Relaxed structures from a DFT study of the reaction C2H5O* + H* → EtOH at a full inhibitor layer of ethanol (bound by EtOH + OH* → C2H5O* + H2O; 5.9 per nm²) on amorphous HfO2 with 6.7 OH per nm²

They can include metastable forms and reference structures, such as a clean host or a free molecule. Learned potentials proposed many of the starting structures, and made any amorphous part.

A slab (C12H36Hf28O62), relaxed in r2SCAN+rVV10 with the first 49 atoms held:
138
Lattice="11.0452 0 0 -0.3012 10.8186 0 0 0 32.5" pbc="T T F"
H 3.936 6.808 6
O 4.147 7.473 6.655
H 0.503 1.544 7.021
H 2.618 3.776 7.005
O 1.034 0.885 7.479
O 1.971 3.436 7.627
H 6.892 8.544 7.691
O 1.544 9.102 7.869
O 9.528 8.735 8.066
Hf 3.057 7.979 8.209
H 4.377 10.627 8.22
O 2.018 6.307 8.3
O 4.565 9.685 8.312
O 6.901 8.257 8.61
Hf -0.088 9.996 8.559
O 10.165 4.413 8.75
Hf 2.333 1.742 8.914
O 4.261 1.958 8.916
Hf 1.026 4.792 8.981
H 6.879 6.044 8.958
O 9.872 0.572 9.287
O 6.962 5.309 9.578
O 7.571 2.533 9.751
Hf 8.725 8.243 9.782
O 1.72 0.124 9.932
Hf 5.617 9.168 10.042
O 1.548 3.061 10.13
Hf 8.717 4.309 10.109
O 3.958 7.954 10.117
Hf 5.618 2.347 10.356
O 9.403 6.454 10.389
O 10.53 9.066 10.431
O 5.564 0.263 10.567
Hf 8.797 1.012 10.78
O 7.66 9.826 10.836
O 0.983 5.385 10.872
O 5.046 4.194 10.951
O 6.887 7.56 10.973
O 9.74 2.813 11.216
Hf 6.206 5.764 11.69
O 1.466 8.172 11.661
Hf 0.733 10.249 11.7
Hf -0.152 6.857 11.828
Hf 0.517 3.438 11.92
O 7.726 4.499 11.956
O 4.279 2.079 12.061
O 6.846 1.814 12.203
Hf 3.387 7.977 12.179
O 5.192 9.052 12.168
O 9.957 0.184 12.266
O 4.176 6.132 12.348
O 0.986 1.495 12.368
Hf 5.151 0.312 12.645
O 10.289 5.045 12.604
O 2.777 10.207 12.56
Hf 7.379 8.699 12.739
O 9.389 8.099 12.834
Hf 4.063 3.974 12.861
O 2.07 4.028 13.168
O 6.744 6.865 13.404
O 6.723 10.46 13.463
Hf 7.436 3.15 13.584
O 5.822 4.34 13.651
O 0.431 9.907 13.736
O 0.389 6.874 13.918
Hf 10.764 1.065 14.006
O -0.057 3.158 14.234
O 3.023 8.136 14.231
O 8.844 1.752 14.337
O 4.477 0.026 14.561
Hf 10.283 5.148 14.587
O 3.84 2.746 14.766
O 8.306 4.696 14.813
Hf 10.156 8.578 14.78
Hf 2.241 10.092 14.761
O 6.481 1.828 14.94
O 7.823 8.676 14.927
Hf 7.855 0.151 15.143
O 1.524 1.227 15.112
Hf 1.908 3.326 15.124
O 3.351 5.272 15.115
Hf 7.441 6.544 15.217
Hf 1.982 6.787 15.332
O 9.566 10.481 15.377
O 9.471 6.815 15.648
O 0.832 5.046 15.786
Hf 4.811 1.478 15.94
O 0.998 8.614 15.855
O 6.011 6.089 16.438
O 3.355 0.016 16.724
O 6.5 0.108 16.754
Hf 4.371 5.05 16.919
H 5.743 8.921 17.041
O 2.672 3.517 17.138
H 7.404 2.709 17.221
O 5.39 3.153 17.157
O 2.948 6.684 17.184
H 8.189 9.247 17.561
C 6.09 9.787 17.618
H 1.93 1.118 17.734
C 2.465 0.17 17.834
C 6.651 3.206 17.843
H 2.812 8.617 17.805
H 1.413 10.192 17.788
H 0.844 2.937 17.919
H 6.952 4.253 17.939
H 1.196 4.655 18.028
C 1.643 3.664 18.135
C 2.839 7.624 18.252
C 7.415 9.496 18.293
H 5.325 10 18.368
H 0.707 7.424 18.458
O 4.688 5.351 18.846
H 3.738 7.549 18.866
H 7.752 10.363 18.866
H 7.32 8.648 18.974
H 6.306 1.494 19.106
C 1.601 7.378 19.084
C 3.209 0.123 19.153
H 3.968 0.909 19.202
C 6.544 2.556 19.204
H 3.4 9.982 19.305
H 5.734 7.009 19.449
C 2.15 3.471 19.545
H 1.649 6.399 19.565
H 2.56 2.476 19.696
H 7.49 2.641 19.743
H 5.76 3.043 19.788
H 2.928 4.201 19.769
C 5.498 5.986 19.785
H 6.464 5.462 19.867
H 1.514 8.14 19.862
H 2.515 0.279 19.982
H 1.322 3.612 20.246
H 3.885 6.569 21.099
C 4.837 6.035 21.152
H 4.638 5.026 21.516
H 5.48 6.542 21.875
